Relaxed crystal structures

CaHg2Te3 (Cc), relaxed in r2SCAN+rVV10:
{"group": "Cc", "cell": {"a": 8.133, "b": 14.451, "c": 8.129, "beta": 108.91}, "sites": [["Ca", "4a", 0, 0.0893, 0], ["Hg", "4a", 0.0134, 0.4196, 0.9965], ["Hg", "4a", 0.0141, 0.2582, 0.5037], ["Te", "4a", 0.3977, 0.0807, 0.1281], ["Te", "4a", 0.3803, 0.2345, 0.6328], ["Te", "4a", 0.3794, 0.4065, 0.1068]]}

SrHg2Te3 (Cc), relaxed in r2SCAN+rVV10:
{"group": "Cc", "cell": {"a": 6.883, "b": 17.352, "c": 6.885, "beta": 92.98}, "sites": [["Sr", "4a", 0, 0.0902, 0], ["Hg", "4a", -0.1275, 0.436, 1.1249], ["Hg", "4a", -0.1209, 0.2566, 0.6264], ["Te", "4a", 0.5088, 0.0858, 0.0099], ["Te", "4a", 0.4901, 0.2246, 0.52], ["Te", "4a", 0.4904, 0.4024, -0.0027]]}

CaHg2Te3 (Cc), relaxed in r2SCAN+rVV10:
{"group": "Cc", "cell": {"a": 6.683, "b": 17.265, "c": 6.692, "beta": 91.29}, "sites": [["Ca", "4a", 0, 0.0874, 0], ["Hg", "4a", 0.8699, 0.4337, 0.1237], ["Hg", "4a", 0.8733, 0.2564, 0.6223], ["Te", "4a", 0.5138, 0.0862, 0.0126], ["Te", "4a", 0.4706, 0.2348, 0.5281], ["Te", "4a", 0.4787, 0.4073, 0.9926]]}

CaCd2Te3 (Cc), relaxed in r2SCAN+rVV10:
{"group": "Cc", "cell": {"a": 8.164, "b": 14.382, "c": 8.105, "beta": 108.8}, "sites": [["Ca", "4a", 0, 0.0881, 0], ["Cd", "4a", 0.0064, 0.4181, 0.9956], ["Cd", "4a", 0.0023, 0.2557, 0.496], ["Te", "4a", 0.3946, 0.0811, 0.1262], ["Te", "4a", 0.3691, 0.2364, 0.6257], ["Te", "4a", 0.3706, 0.4066, 0.106]]}
